Relaxed crystal structures

HfZr4C4 (P63/mmc), relaxed in r2SCAN:
{"group": "P6_3/mmc", "cell": {"a": 3.335, "c": 27.073}, "sites": [["Hf", "2c", "1/3", "2/3", 0.25], ["Zr", "4e", 0, 0, 0.153], ["Zr", "4f", "1/3", "2/3", 0.0559], ["C", "4f", "1/3", "2/3", 0.596], ["C", "4f", "1/3", "2/3", 0.7002]]}

HfZr4C4 (C2/c), relaxed in r2SCAN:
{"group": "C2/c", "cell": {"a": 5.76, "b": 16.638, "c": 5.756, "beta": 109.51}, "sites": [["Hf", "4d", 0.25, 0.25, 0.5], ["Zr", "8f", 0.2671, 0.0549, 0.4959], ["Zr", "8f", 0.254, 0.1543, 0.008], ["C", "4e", 0, 0.1491, 0.25], ["C", "4e", 0, 0.3511, 0.25], ["C", "4e", 0, 0.5498, 0.25], ["C", "4e", 0, 0.7488, 0.25]]}

HfZr4C4 (P2/c), relaxed in r2SCAN:
{"group": "P2/c", "cell": {"a": 5.76, "b": 33.296, "c": 5.757, "beta": 109.55}, "sites": [["Zr", "4g", 0.2562, 0.0231, 0.5067], ["Zr", "4g", 0.255, 0.0736, 0.9831], ["Zr", "4g", 0.2453, 0.1275, 0.517], ["Zr", "4g", 0.2438, 0.1779, 0.9933], ["Zr", "4g", 0.244, 0.2242, 0.4931], ["Zr", "4g", 0.245, 0.2744, 1.0163], ["Zr", "4g", 0.2535, 0.3287, 0.4826], ["Zr", "4g", 0.2593, 0.3794, 1.0049], ["Hf", "4g", 0.247, 0.4272, 0.5026], ["Hf", "4g", 0.2502, 0.4762, 0.0004], ["C", "2e", 0, 0.1757, 0.25], ["C", "2e", 0, 0.2768, 0.25], ["C", "2e", 0, 0.3756, 0.25], ["C", "2e", 0, 0.4752, 0.25], ["C", "2e", 0, 0.5738, 0.25], ["C", "2e", 0, 0.7737, 0.25], ["C", "2e", 0, 0.8746, 0.25], ["C", "2e", 0, 0.9735, 0.25], ["C", "2f", 0.5, 0.0253, 0.25], ["C", "2f", 0.5, 0.2275, 0.25], ["C", "2f", 0.5, 0.3267, 0.25], ["C", "2f", 0.5, 0.4259, 0.25], ["C", "2f", 0.5, 0.5247, 0.25], ["C", "2f", 0.5, 0.6243, 0.25], ["C", "2f", 0.5, 0.8254, 0.25], ["C", "2f", 0.5, 0.9244, 0.25]]}

HfZr4C4 (C2/c), relaxed in r2SCAN:
{"group": "C2/c", "cell": {"a": 6.635, "b": 33.224, "c": 5.77, "beta": 125.07}, "sites": [["Hf", "8f", 0.2641, 0.0749, 0.7772], ["Zr", "8f", 0.2534, 0.0226, 0.2447], ["Zr", "8f", 0.2524, 0.1263, 0.2447], ["Zr", "8f", 0.2569, 0.1721, 0.7495], ["Zr", "8f", 0.2554, 0.2232, 0.2722], ["C", "4e", 0, 0.1758, 0.25], ["C", "4e", 0, 0.275, 0.25], ["C", "4e", 0, 0.3759, 0.25], ["C", "4e", 0, 0.4752, 0.25], ["C", "4e", 0, 0.5747, 0.25], ["C", "4e", 0, 0.6744, 0.25], ["C", "4e", 0, 0.8765, 0.25], ["C", "4e", 0, 0.9746, 0.25]]}

HfZr4C4 (P-1), relaxed in r2SCAN:
{"group": "P-1", "cell": {"a": 5.752, "b": 6.641, "c": 7.465, "alpha": 77.12, "beta": 105.08, "gamma": 106.84}, "sites": [["Hf", "2i", 0.0048, 0.2573, 0.4851], ["Zr", "2i", 0.2139, 0.9501, 0.891], ["Zr", "2i", 0.5847, 0.3557, 0.6969], ["Zr", "2i", 0.2058, 0.4562, 0.9082], ["Zr", "2i", 0.5896, 0.8406, 0.6939], ["C", "2i", 0.9015, 0.6516, 0.7971], ["C", "2i", 0.503, 0.2474, 0.0015], ["C", "2i", 0.2959, 0.0481, 0.6023], ["C", "2i", 0.2984, 0.5495, 0.5993]]}

HfZr4C4 (Cm), relaxed in r2SCAN:
{"group": "Cm", "cell": {"a": 5.763, "b": 9.99, "c": 13.676, "beta": 97.94}, "sites": [["Hf", "2a", 0.9, 0, 0.7], ["Hf", "4b", 0.9015, 0.3333, 0.7055], ["Zr", "2a", 0.7186, 0, 0.1121], ["Zr", "4b", 0.6983, 0.3399, 0.1084], ["Zr", "2a", 0.2845, 0, 0.8968], ["Zr", "4b", 0.3045, 0.3403, 0.8973], ["Zr", "2a", 0.4885, 0, 0.51], ["Zr", "4b", 0.5118, 0.3253, 0.5098], ["Zr", "2a", 0.1173, 0, 0.3052], ["Zr", "4b", 0.0956, 0.3262, 0.3023], ["C", "2a", 0.0008, 0, 0.0033], ["C", "2a", 0.3991, 0, 0.2032], ["C", "4b", 0.4041, 0.333, 0.2032], ["C", "4b", 0.8033, 0.3334, 0.4057], ["C", "2a", 0.2034, 0, 0.6061], ["C", "4b", 0.202, 0.3328, 0.6062], ["C", "2a", 0.6018, 0, 0.8058], ["C", "4b", 0.6009, 0.3335, 0.8057]]}

HfZr4C4 (P41), relaxed in r2SCAN:
{"group": "P4_1", "cell": {"a": 7.444, "c": 18.787}, "sites": [["Hf", "4a", 0.4846, 0.5082, 0], ["Hf", "4a", 0.4132, 0.1947, 0.1244], ["Zr", "4a", 0.9089, 0.7078, -0.0011], ["Zr", "4a", 0.6967, 0.0895, -0.0002], ["Zr", "4a", 0.1087, 0.2937, 0.9962], ["Zr", "4a", 0.298, 0.9026, 0.0045], ["Zr", "4a", 0.2042, 0.6102, 0.1254], ["Zr", "4a", 0.9924, 0.9915, 0.1249], ["Zr", "4a", 0.7885, 0.4093, 0.1289], ["Zr", "4a", 0.6008, 0.7973, 0.1198], ["C", "4a", 0.0005, -0.0008, -0.0005], ["C", "4a", 0.3985, 0.2036, -0.0007], ["C", "4a", 0.2022, 0.5981, -0.0011], ["C", "4a", 0.5994, 0.799, 0.0001], ["C", "4a", 0.5017, 0.4976, 0.125], ["C", "4a", 0.8991, 0.7003, 0.1251], ["C", "4a", 0.3004, 0.9004, 0.1243], ["C", "4a", 0.6977, 0.1029, 0.126]]}

HfZr4C4 (C2), no spin, relaxed in r2SCAN:
{"group": "C2", "cell": {"a": 5.759, "b": 16.652, "c": 5.753, "beta": 109.39}, "sites": [["Zr", "4c", 0.25, 0.25, 0.2501], ["Zr", "4c", 0.2668, 0.055, 0.2467], ["Zr", "4c", 0.7328, 0.9459, 0.2535], ["Hf", "4c", 0.2549, 0.1544, 0.7591], ["Zr", "4c", 0.7457, 0.8457, 0.7418], ["C", "2a", 0, 0.1476, 0], ["C", "2a", 0, 0.3529, 0], ["C", "2a", 0, 0.5517, 0], ["C", "2a", 0, 0.7474, 0], ["C", "2b", 0, 0.8529, 0.5], ["C", "2b", 0, 0.6477, 0.5], ["C", "2b", 0, 0.4502, 0.5], ["C", "2b", 0, 0.2497, 0.5]]}

HfZr4C4 (I4/m), no spin, relaxed in r2SCAN:
{"group": "I4/m", "cell": {"a": 7.445, "c": 4.696}, "sites": [["Hf", "2b", 0, 0, 0.5], ["Zr", "8h", 0.3117, 0.8904, 0], ["C", "8h", 0.4036, 0.205, 0]]}
